Relaxed structures from a DFT study of these cases:
- C on O's site with added F near the interface of amorphous Al2O3 on amorphous InGaZnO4
- C on O's site near the interface of amorphous Al2O3 on amorphous InGaZnO4

They can include metastable forms and reference structures, such as a clean host or a free molecule. Learned potentials proposed many of the starting structures, and made any amorphous part.

A periodic cell (Al52CGa20In20O157Zn20, charge +4), relaxed in r2SCAN:
270
Lattice="11 0 0 0 11 0 0 0 25.6374" pbc="T T T"
Ga 8.393 3.686 0.023
O 7.537 9.573 0.266
In 2.519 3.953 0.353
Zn 6.783 0.31 0.741
O 5.778 7.142 0.71
Zn 3.536 0.646 0.767
O 9.408 5.24 0.782
O 0.04 10.752 0.827
Ga 5.778 5.177 1.005
In 9.452 9.388 0.967
O 5.802 3.19 1.139
In 3.699 7.541 1.115
O 1.542 7.867 1.059
O 3.9 5.26 1.333
O 8.973 2.68 1.448
In 0.128 6.362 1.409
Zn 10.779 3.323 1.6
Zn 1.464 9.729 1.647
O 3.016 2.321 1.677
O 3.392 9.847 1.696
O 1.164 4.619 2.223
O 5.684 0.56 2.367
Zn 8.536 5.992 2.402
O 9.594 7.748 2.367
O 0.427 1.727 2.569
O 8.858 10.65 2.647
O 6.703 5.43 2.659
Ga 5.718 2.404 2.763
Ga 10.421 0.389 3.201
Ga 2.076 2.157 3.236
Zn 8.571 3.245 3.226
O 4.1 7.107 3.169
Zn 3.779 4.919 3.273
O 0.523 9.825 3.514
In 4.351 10.101 3.546
O 9.779 4.696 3.653
O 0.722 6.905 3.701
O 6.158 9.156 3.667
In 7.241 0.012 3.939
O 7.213 2.196 3.862
O 4.438 3.103 3.944
In 6.085 7.119 3.85
Ga 10.472 8.266 3.935
Ga 0.801 4.989 4.106
O 2.888 0.722 4.212
Zn 2.533 7.313 4.302
O 8.085 7.026 4.611
O 1.347 3.184 4.666
O 2.697 5.41 4.826
O 10.156 0.908 4.986
O 3.113 8.993 5.046
Zn 1.691 10.349 5.074
O 5.514 0.456 5.247
Ga 4.227 1.721 5.199
In 9.104 5.436 5.516
O 10.228 8.57 5.748
Zn 10.807 2.51 5.768
O 7.832 10.126 5.78
O 0.224 5.308 5.973
O 5.612 7.075 6.09
C 7.928 3.825 6.26
O 8.671 2.796 6.442
In 7.797 8.061 6.418
In 2.305 4.178 6.516
In 9.747 10.576 6.537
O 3.407 2.24 6.715
Zn 0.023 7.046 6.885
In 4.054 8.331 6.854
O 0.966 10.726 6.859
O 6.89 3.961 6.984
In 6.357 10.871 7.234
Zn 5.54 5.544 7.314
O 0.791 2.89 7.403
O 9.043 6.585 7.364
O 4.293 10.339 7.368
O 1.781 7.757 7.524
Zn 1.908 1.265 7.692
O 4.002 4.492 7.767
O 8.58 0.42 8.074
O 6.982 8.99 8.052
Ga 1.045 9.364 8.119
O 5.972 1.684 8.406
Ga 4.323 2.687 8.426
In 7.951 2.395 8.525
O 10.301 9.131 8.685
Zn 8.291 5.68 8.997
O 4.274 8.197 8.967
O 9.123 3.951 9.119
O 3.247 1.21 9.172
O 6.207 5.949 9.163
Ga 3.971 10.219 9.202
In 0.125 3.235 9.437
O 0.098 1.086 9.527
Zn 2.421 7.448 9.516
O 2.138 9.735 9.531
In 6.326 8.195 9.82
O 2.037 3.896 9.909
In 9.447 10.928 9.971
O 4.746 3.351 10.225
Ga 10.104 7.904 10.171
O 5.542 10.372 10.157
O 0.611 6.868 10.286
O 8.394 7.152 10.299
Zn 1.701 0.408 10.372
Ga 4.94 5.213 10.379
Zn 6.059 1.261 10.514
O 8.069 1.505 10.543
O 3.409 6.323 10.719
Ga 3.097 2.932 11.162
O 9.887 9.394 11.316
O 10.875 3.656 11.479
In 1.367 5.253 11.573
O 2.267 1.423 11.811
O 3.432 9.268 11.898
In 9.1 2.715 11.969
O 5.606 5.862 12.003
Zn 7.692 6.274 12.047
Ga 4.287 7.456 12.005
O 5.957 8.4 11.988
O 5.197 1.287 12.23
Zn 5.051 10.33 12.284
O 2.988 4.185 12.489
O 8.188 4.504 12.474
O 10.184 1.084 12.83
Ga 1.018 1.241 13.131
Ga 9.859 8.914 13.104
O 8.363 7.753 13.236
Ga 2.321 9.065 13.344
O 0.603 8.189 13.362
Zn 4.416 4.923 13.478
O 0.496 5.477 13.529
O 3.331 7.193 13.512
Ga 5.928 2.018 13.701
O 7.814 2.143 13.769
Ga 6.74 8.426 13.799
O 1.532 10.694 13.949
O 6.288 10.185 14.035
O 5.904 3.815 14.066
Al 7.743 4.056 14.124
O 1.02 2.605 14.296
Al 0.087 4.061 14.427
Al 0.684 6.877 14.56
O 9.553 9.887 14.603
In 9.327 0.989 14.845
O 9.421 3.783 14.921
O 7.498 5.573 15.073
O 3.132 9.157 15.089
O 5.797 7.59 15.246
Al 3.69 7.452 15.332
O 5.353 1.424 15.385
O 4.198 5.656 15.409
O 10.261 7.146 15.556
O 2.005 6.678 15.662
Al 1.987 10.368 15.695
Al 6.206 10.894 15.657
O 3.1 3.359 15.86
Al 5.885 5.679 15.901
Al 9.905 8.89 16.041
Al 1.435 2.485 16.11
O 0.709 4.265 16.132
Al 2.552 5.02 16.126
Al 8.707 6.428 16.081
O 7.847 0.259 16.244
O 2.243 0.957 16.311
O 10.559 1.859 16.433
Al 4.638 2.728 16.43
O 8.277 8.185 16.393
O 0.503 9.603 16.409
Al 9.749 3.47 16.782
O 5.785 4.067 16.829
O 5.576 9.717 16.8
Al 6.595 8.209 16.95
O 8.944 5.086 17.243
O 8.081 2.739 17.292
O 3.977 7.634 17.284
O 6.693 6.375 17.42
Al 7.305 4.267 17.694
O 2.758 10.118 17.686
Al 7.931 1.073 17.816
Al 4.233 9.277 17.85
O 4.304 1.869 17.92
O 2.558 5.187 17.887
O 1.549 2.547 18.091
Al 1.012 9.538 18.127
Al 2.65 1 18.157
Al 2.787 6.851 18.358
O 10.318 3.448 18.579
O 1.411 7.891 18.571
O 10.245 9.047 18.626
O 6.513 0.483 18.687
Al 1.197 4.278 18.671
O 6.841 8.499 18.727
O 9.376 0.768 18.789
Al 10.935 1.757 18.77
O 0.925 0.181 18.88
O 0.137 5.683 18.95
Al 7.272 6.792 19.166
Al 9.486 5 19.32
Al 10.746 7.391 19.31
O 7.539 4.663 19.396
O 8.993 6.786 19.414
Al 5.111 1.447 19.452
O 4.626 9.306 19.632
Al 9.544 10.258 19.702
Al 6.45 9.937 19.812
O 3.388 0.808 19.904
O 3.526 6.727 19.954
O 6.011 6.358 20.335
O 5.964 2.774 20.397
O 1.921 4.228 20.364
O 0.5 1.885 20.558
O 8.054 10.161 20.558
Al 4.923 7.73 20.725
Al 1.051 0.159 20.77
Al 6.175 4.602 20.764
O 2.119 9.699 20.844
O 5.614 0.297 20.932
Al 3.026 5.446 21.045
O 0.199 7.421 21.024
Al 3.808 10.381 20.98
O 9.809 4.674 21.093
O 10.526 10.314 21.122
Al 1.358 3.019 21.544
O 6.286 8.72 21.475
O 4.437 4.535 21.608
Al 6.523 1.662 21.717
Al 1.779 8.12 21.749
Al 0.187 5.761 21.85
O 3.733 8.27 21.996
Al 7.688 9.508 22.143
O 8.225 2.116 22.174
O 1.982 6.295 22.177
Al 8.799 3.84 22.282
O 7.248 4.736 22.262
O 2.761 2.387 22.479
O 1.1 0.334 22.611
O 0.664 4.087 22.721
O 3.92 10.862 22.807
Al 4.181 3.345 22.883
Al 10.752 10.091 22.885
O 9.168 9.029 23.011
O 5.62 2.326 23.105
O 7.109 10.97 23.137
Al 2.558 0.827 23.338
O 0.928 8.689 23.328
O 10.267 6.09 23.365
O 5.234 6.384 23.493
Al 4.315 7.807 23.576
Al 8.409 1.19 23.719
Al 6.768 5.717 23.665
Al 5.389 10.745 23.778
Al 9.435 7.508 23.903
O 9.317 3.712 24.011
O 10.003 0.483 24.099
Al 10.957 4.507 24.274
O 7.731 7.132 24.274
O 5.434 9.049 24.282
O 4.092 3.499 24.645
O 3.051 7.702 24.744
Al 1.265 7.606 24.795
O 2.109 0.763 25.016
Al 5.702 2.59 25.006
O 7.484 1.892 25.07
O 6.785 4.584 25.071
O 5.143 0.779 25.221
O 1.118 5.629 25.182
Al 0.363 1.069 25.255
O 10.399 7.927 25.327
Al 6.648 8.196 25.254
O 0.516 2.946 25.372

A periodic cell (Al52CGa20In20O157Zn20, charge +4), relaxed in r2SCAN:
270
Lattice="11 0 0 0 11 0 0 0 25.6374" pbc="T T T"
Ga 8.312 3.659 0.024
O 7.493 9.621 0.333
In 2.366 3.938 0.351
Zn 3.415 0.394 0.634
O 9.467 5.173 0.676
Zn 6.781 0.402 0.816
O 5.733 7.159 0.759
O 0.022 10.763 0.822
O 5.687 3.17 1.036
Ga 5.683 5.174 0.956
In 9.422 9.439 1.027
In 3.64 7.582 1.137
O 1.491 7.893 1.054
O 3.803 5.236 1.293
In 0.125 6.356 1.435
O 8.617 2.751 1.592
O 2.993 2.171 1.73
Zn 1.391 9.721 1.746
O 3.353 9.79 1.76
Zn 10.437 3.396 1.944
Ga 4.804 2.283 2.307
O 1.063 4.597 2.303
Zn 8.51 5.963 2.304
O 9.543 7.732 2.345
O 5.611 0.624 2.423
O 6.659 5.334 2.604
O 0.283 1.749 2.66
O 8.778 10.747 2.743
Zn 7.741 3.425 3.17
O 4.059 7.066 3.177
Ga 1.966 2.048 3.349
Zn 3.752 5.021 3.267
Ga 10.339 0.408 3.412
O 9.422 4.628 3.511
O 0.4 9.786 3.519
O 0.755 6.944 3.64
O 6.088 9.184 3.674
In 4.264 10.177 3.702
O 4.375 3.207 3.841
In 6.049 7.137 3.805
Ga 10.413 8.202 3.942
In 7.166 0.013 4.071
O 2.706 0.583 4.175
Ga 0.872 5.05 4.19
O 6.948 2.205 4.398
Zn 2.53 7.351 4.401
O 8.013 6.996 4.545
O 1.355 3.204 4.7
O 2.696 5.437 4.876
Ga 5.223 2.137 5.146
Zn 1.573 10.278 5.091
O 10.364 0.774 5.246
O 3.122 8.97 5.186
O 5.392 0.295 5.372
In 9.005 5.351 5.424
O 10.103 8.53 5.732
O 0.064 5.499 5.842
Zn 10.971 2.433 5.948
O 7.875 10.239 5.927
O 9.062 3.303 6.112
O 5.621 7.072 6.073
In 7.79 8.084 6.321
In 2.548 4.012 6.431
O 7.118 4.24 6.426
O 3.959 2.335 6.504
C 7.945 3.308 6.733
In 9.853 10.456 6.813
Zn 10.795 7.068 6.979
In 4.109 8.236 7
O 1.19 10.523 6.986
Zn 2.946 0.683 7.253
Zn 5.705 5.568 7.32
O 8.836 6.44 7.288
O 0.94 3.139 7.408
In 6.28 10.796 7.412
O 2.098 7.492 7.64
O 4.192 10.236 7.722
O 4.093 4.608 7.797
O 6.982 8.912 8.001
Ga 1.343 9.112 8.206
O 8.721 0.2 8.412
Ga 4.46 2.815 8.397
O 10.566 8.602 8.436
O 6.017 1.68 8.465
In 8.122 2.214 8.611
O 3.123 1.675 8.947
Zn 8.374 5.58 9.005
O 4.549 8.005 9.113
O 6.375 5.812 9.162
Zn 2.368 6.336 9.236
In 0.274 3.362 9.379
O 9.186 3.878 9.396
O 10.972 1.277 9.524
Ga 3.98 9.678 9.729
O 2.134 9.845 9.652
In 6.572 8.166 9.844
Zn 1.744 0.707 9.92
O 2.069 4.311 9.884
Ga 10.211 7.841 10.14
O 5.666 10.333 10.198
O 4.806 3.382 10.267
O 0.613 6.695 10.331
O 8.482 7.123 10.298
Ga 5.122 5.214 10.408
In 9.559 0.16 10.496
Zn 5.967 1.3 10.503
O 7.974 1.593 10.665
O 3.581 6.267 10.727
Ga 3.082 3.103 11.047
O 10.001 9.311 11.29
O 0.074 3.601 11.543
O 2.273 1.542 11.57
In 9.16 2.915 11.809
In 1.339 5.314 11.766
O 3.63 9.273 11.773
Ga 4.423 7.413 11.967
O 6.11 8.349 12.044
O 5.723 5.836 12.062
Zn 7.773 6.341 12.079
O 5.251 1.242 12.28
Zn 5.296 10.299 12.329
O 10.19 1.025 12.528
O 2.971 4.188 12.537
O 8.326 4.609 12.546
Ga 1.043 1.301 12.892
Ga 9.962 8.912 13.121
Ga 2.418 9.071 13.216
O 8.481 7.759 13.292
O 3.371 7.283 13.441
O 0.684 8.192 13.385
Zn 4.478 4.853 13.452
O 0.424 5.525 13.634
Ga 6.037 2 13.692
O 7.925 2.175 13.738
O 1.602 10.741 13.743
Ga 6.852 8.402 13.871
O 5.981 3.796 14.051
Al 7.799 4.082 14.141
O 6.412 10.172 14.068
O 0.871 2.509 14.249
Al 0.069 4.05 14.45
Al 0.682 6.933 14.646
O 9.621 9.928 14.601
In 9.381 1.014 14.791
O 9.42 3.813 14.993
O 3.155 9.206 15.014
O 7.514 5.61 15.076
O 5.795 7.6 15.248
O 4.216 5.668 15.337
Al 3.715 7.489 15.284
O 5.428 1.429 15.378
Al 1.969 10.42 15.514
O 2.057 6.7 15.656
O 10.285 7.208 15.666
Al 6.267 10.901 15.676
O 3.121 3.345 15.79
Al 5.891 5.705 15.882
Al 1.436 2.478 16.074
O 0.782 4.257 16.093
Al 2.587 5.015 16.091
Al 8.714 6.462 16.104
Al 9.899 8.962 16.132
O 7.907 0.275 16.248
O 2.239 0.949 16.254
O 8.237 8.226 16.34
O 0.557 9.649 16.329
O 10.545 1.872 16.444
Al 4.66 2.728 16.388
Al 9.696 3.458 16.813
O 5.772 4.095 16.805
O 5.589 9.733 16.794
Al 6.578 8.213 16.957
O 8.043 2.764 17.328
O 8.928 5.102 17.263
O 3.989 7.658 17.262
O 6.69 6.384 17.421
Al 7.272 4.308 17.705
O 2.793 10.158 17.709
Al 7.931 1.089 17.819
Al 4.245 9.299 17.844
O 4.306 1.882 17.878
O 2.578 5.191 17.86
Al 1.062 9.576 18.045
Al 2.66 1.007 18.121
O 1.555 2.548 18.059
Al 2.78 6.868 18.32
O 1.405 7.924 18.518
O 10.213 9.066 18.465
O 10.321 3.458 18.57
Al 1.193 4.29 18.634
O 6.504 0.496 18.673
Al 10.935 1.761 18.749
O 6.832 8.507 18.726
O 9.372 0.779 18.785
O 0.913 0.183 18.852
O 0.126 5.705 18.864
Al 7.261 6.8 19.18
Al 9.485 5.03 19.296
Al 10.754 7.407 19.253
Al 5.102 1.475 19.422
O 7.513 4.714 19.404
O 8.993 6.821 19.395
O 4.622 9.323 19.633
Al 9.537 10.24 19.645
Al 6.439 9.951 19.805
O 3.387 0.846 19.875
O 3.479 6.756 19.94
O 5.976 6.388 20.337
O 5.933 2.809 20.376
O 1.844 4.262 20.363
O 0.473 1.885 20.538
O 8.054 10.152 20.53
Al 1.03 0.155 20.74
Al 4.887 7.756 20.727
Al 6.135 4.634 20.77
O 2.13 9.717 20.837
O 5.6 0.324 20.914
Al 2.972 5.473 21.03
O 0.205 7.418 20.974
Al 3.8 10.431 20.955
O 9.794 4.693 21.073
O 10.526 10.26 21.067
Al 1.266 3.053 21.548
O 6.258 8.747 21.479
O 4.386 4.561 21.591
Al 6.477 1.7 21.702
Al 1.766 8.131 21.741
Al 0.15 5.781 21.879
O 3.707 8.248 22.012
O 8.176 2.141 22.147
Al 7.668 9.532 22.128
O 1.943 6.297 22.194
Al 8.77 3.865 22.269
O 7.221 4.774 22.261
O 2.695 2.406 22.432
O 1.056 0.333 22.575
O 0.582 4.092 22.773
O 3.894 10.888 22.795
Al 4.095 3.378 22.866
Al 10.723 10.094 22.859
O 9.139 9.05 22.998
O 5.552 2.365 23.078
O 7.076 10.987 23.123
Al 2.507 0.852 23.296
O 0.893 8.693 23.309
O 10.179 6.105 23.366
O 5.186 6.365 23.532
Al 4.28 7.797 23.596
Al 8.378 1.223 23.698
Al 6.744 5.749 23.677
Al 5.365 10.732 23.771
Al 9.386 7.544 23.927
O 9.242 3.675 24.006
O 9.968 0.517 24.087
O 7.681 7.177 24.309
O 5.399 9.048 24.302
Al 10.839 4.531 24.35
O 3.967 3.468 24.631
Al 1.216 7.645 24.809
O 3.008 7.744 24.758
Al 5.611 2.567 24.94
O 2.043 0.814 24.975
O 7.415 1.893 25.04
O 6.748 4.619 25.073
O 5.084 0.758 25.222
O 1.07 5.653 25.188
Al 0.294 1.11 25.287
O 10.355 7.974 25.332
Al 6.611 8.235 25.313
O 0.409 2.963 25.481

A periodic cell (Al52CGa20In20O157Zn20, charge +4), relaxed in HSE06:
270
Lattice="11 0 0 0 11 0 0 0 25.6374" pbc="T T T"
Ga 8.391 3.705 0.003
In 2.519 3.947 0.334
O 7.535 9.556 0.269
Zn 6.762 0.291 0.716
O 5.752 7.146 0.667
Zn 3.526 0.649 0.751
O 9.411 5.254 0.758
O 0.027 10.735 0.795
Ga 5.767 5.186 0.991
O 1.542 7.851 1.041
In 9.444 9.381 0.968
O 5.798 3.193 1.127
In 3.69 7.528 1.097
O 3.89 5.253 1.313
O 8.969 2.706 1.423
In 0.127 6.357 1.388
Zn 10.784 3.31 1.575
Zn 1.451 9.717 1.626
O 2.989 2.326 1.668
O 3.378 9.849 1.693
O 1.137 4.628 2.216
O 5.677 0.551 2.354
Zn 8.535 5.996 2.38
O 9.604 7.748 2.364
O 0.41 1.71 2.557
O 6.694 5.469 2.633
Ga 5.723 2.391 2.743
O 8.861 10.63 2.664
O 4.103 7.09 3.147
Ga 10.415 0.381 3.216
Ga 2.054 2.142 3.224
Zn 8.561 3.245 3.199
Zn 3.77 4.899 3.256
O 0.526 9.828 3.506
In 4.338 10.102 3.526
O 9.746 4.709 3.641
O 0.729 6.911 3.696
O 6.131 9.157 3.668
O 7.219 2.171 3.829
O 4.453 3.092 3.925
In 6.071 7.126 3.854
Ga 10.487 8.269 3.924
In 7.227 10.996 3.929
Ga 0.784 4.995 4.095
O 2.889 0.72 4.198
Zn 2.545 7.3 4.288
O 1.338 3.183 4.643
O 8.049 7.032 4.628
O 2.686 5.393 4.813
O 10.184 0.909 4.996
O 3.12 8.984 5.04
Zn 1.697 10.34 5.075
O 5.522 0.459 5.238
Ga 4.234 1.715 5.175
In 9.082 5.448 5.501
O 10.226 8.581 5.731
Zn 10.801 2.536 5.773
O 7.829 10.13 5.78
O 0.191 5.309 5.941
O 5.588 7.078 6.092
C 7.941 3.835 6.276
O 8.671 2.801 6.438
In 7.788 8.07 6.423
In 2.329 4.147 6.48
In 9.748 10.576 6.516
O 3.423 2.228 6.693
In 4.064 8.349 6.844
Zn 0.019 7.044 6.866
O 0.966 10.715 6.864
O 6.906 3.967 6.99
In 6.362 10.877 7.223
Zn 5.534 5.545 7.325
O 9.035 6.602 7.345
O 0.815 2.906 7.397
O 4.314 10.344 7.36
O 1.759 7.76 7.54
Zn 1.915 1.267 7.676
O 4.003 4.466 7.736
O 6.975 8.997 8.049
O 8.612 0.417 8.067
Ga 1.047 9.369 8.137
O 5.997 1.683 8.412
Ga 4.338 2.683 8.423
In 7.975 2.381 8.522
O 10.314 9.136 8.723
O 4.27 8.205 8.938
Zn 8.307 5.689 8.983
O 9.134 3.947 9.077
O 3.256 1.224 9.153
O 6.206 5.965 9.17
Ga 3.977 10.218 9.185
In 0.121 3.241 9.428
O 0.114 1.102 9.535
Zn 2.425 7.428 9.511
O 2.154 9.761 9.528
In 6.311 8.195 9.81
O 2.002 3.94 9.921
In 9.483 10.925 9.957
O 4.721 3.375 10.219
Ga 10.108 7.912 10.204
O 5.533 10.358 10.155
O 0.616 6.88 10.333
O 8.409 7.142 10.305
Zn 1.729 0.44 10.372
Ga 4.956 5.226 10.399
Zn 6.103 1.223 10.522
O 8.113 1.499 10.541
O 3.452 6.352 10.715
Ga 3.075 2.983 11.152
O 9.874 9.406 11.337
O 10.841 3.668 11.455
In 1.315 5.248 11.595
O 2.266 1.468 11.816
O 3.432 9.266 11.933
In 9.111 2.7 11.999
O 5.619 5.855 12.022
Ga 4.288 7.462 12.02
O 5.959 8.391 11.981
Zn 7.707 6.26 12.057
O 5.256 1.274 12.24
Zn 5.049 10.327 12.297
O 2.972 4.229 12.481
O 8.198 4.485 12.497
O 10.211 1.112 12.886
Ga 9.855 8.914 13.124
Ga 1.048 1.256 13.163
O 8.36 7.756 13.244
O 0.6 8.191 13.395
Ga 2.324 9.056 13.373
Zn 4.423 4.92 13.482
O 3.345 7.198 13.532
O 0.477 5.473 13.556
Ga 5.948 2.014 13.72
O 7.829 2.139 13.796
Ga 6.737 8.417 13.804
O 1.557 10.701 13.965
O 5.912 3.809 14.082
Al 7.752 4.048 14.144
O 6.287 10.17 14.054
O 1.041 2.623 14.324
Al 0.091 4.063 14.472
Al 0.678 6.873 14.585
O 9.556 9.886 14.625
In 9.335 0.984 14.87
O 9.427 3.784 14.952
O 7.506 5.562 15.094
O 3.123 9.144 15.115
Al 3.688 7.441 15.347
O 5.807 7.577 15.256
O 5.358 1.416 15.396
O 4.202 5.649 15.423
O 10.257 7.14 15.582
O 2.007 6.662 15.672
Al 1.988 10.364 15.715
Al 6.211 10.887 15.669
O 3.108 3.354 15.886
Al 5.889 5.666 15.907
Al 1.441 2.487 16.137
Al 2.563 5.013 16.147
Al 8.701 6.425 16.108
Al 9.906 8.883 16.057
O 0.72 4.264 16.166
O 7.845 0.268 16.255
O 2.238 0.953 16.33
O 10.559 1.861 16.446
Al 4.644 2.718 16.446
O 8.278 8.181 16.413
O 0.504 9.598 16.42
Al 9.745 3.462 16.805
O 5.788 4.059 16.84
O 5.58 9.708 16.806
Al 6.591 8.195 16.954
O 8.082 2.74 17.317
O 8.948 5.08 17.266
O 3.978 7.628 17.294
O 6.702 6.361 17.424
Al 7.305 4.271 17.704
O 2.759 10.113 17.693
Al 7.93 1.073 17.828
O 4.305 1.856 17.931
O 2.56 5.188 17.903
Al 4.234 9.272 17.851
O 1.551 2.543 18.106
Al 1.015 9.533 18.136
Al 2.651 0.994 18.169
Al 2.786 6.851 18.366
O 10.324 3.447 18.592
O 1.41 7.888 18.58
O 10.248 9.043 18.628
O 6.514 0.477 18.695
Al 1.19 4.278 18.67
O 6.822 8.481 18.732
O 9.38 0.766 18.789
Al 10.939 1.754 18.772
O 0.924 0.177 18.884
O 0.134 5.683 18.956
Al 7.27 6.78 19.172
Al 9.485 5.004 19.319
Al 10.744 7.388 19.313
O 7.532 4.667 19.405
O 8.991 6.785 19.412
Al 5.11 1.433 19.46
O 4.623 9.305 19.632
Al 9.549 10.257 19.697
Al 6.447 9.927 19.814
O 3.39 0.795 19.909
O 3.531 6.727 19.959
O 6.01 6.354 20.344
O 5.957 2.772 20.399
O 1.916 4.234 20.366
O 8.057 10.15 20.544
O 0.504 1.881 20.56
Al 4.927 7.731 20.723
Al 1.047 0.157 20.772
Al 6.168 4.599 20.768
O 2.108 9.696 20.843
O 5.618 0.294 20.935
Al 3.024 5.447 21.045
O 0.194 7.418 21.023
Al 3.799 10.362 20.981
O 9.801 4.681 21.093
O 10.521 10.316 21.121
Al 1.355 3.024 21.538
O 6.288 8.727 21.466
O 4.43 4.529 21.611
Al 6.524 1.663 21.71
Al 1.769 8.12 21.743
Al 0.187 5.761 21.843
O 3.732 8.289 21.984
Al 7.689 9.514 22.133
O 8.219 2.127 22.166
O 1.981 6.302 22.169
Al 8.792 3.849 22.276
O 7.239 4.736 22.264
O 2.75 2.387 22.478
O 1.093 0.326 22.61
O 0.661 4.093 22.71
O 3.912 10.867 22.797
Al 4.178 3.331 22.874
Al 10.745 10.087 22.879
O 9.164 9.03 23.005
O 5.612 2.309 23.099
O 7.115 10.977 23.124
Al 2.549 0.825 23.328
O 0.918 8.683 23.321
O 10.272 6.093 23.361
O 5.239 6.416 23.466
Al 4.312 7.83 23.565
Al 8.406 1.204 23.708
Al 6.759 5.729 23.657
Al 5.39 10.767 23.749
Al 9.438 7.511 23.897
O 9.317 3.715 23.999
O 9.996 0.493 24.082
Al 10.955 4.51 24.262
O 7.731 7.137 24.259
O 5.435 9.071 24.263
O 4.091 3.494 24.634
O 3.049 7.709 24.732
Al 1.262 7.596 24.779
O 2.101 0.759 25.003
Al 5.701 2.588 24.997
O 7.478 1.899 25.056
O 6.78 4.599 25.064
O 5.139 0.779 25.208
Al 0.356 1.06 25.233
O 1.123 5.619 25.171
Al 6.638 8.198 25.228
O 10.396 7.927 25.322
O 0.519 2.94 25.355
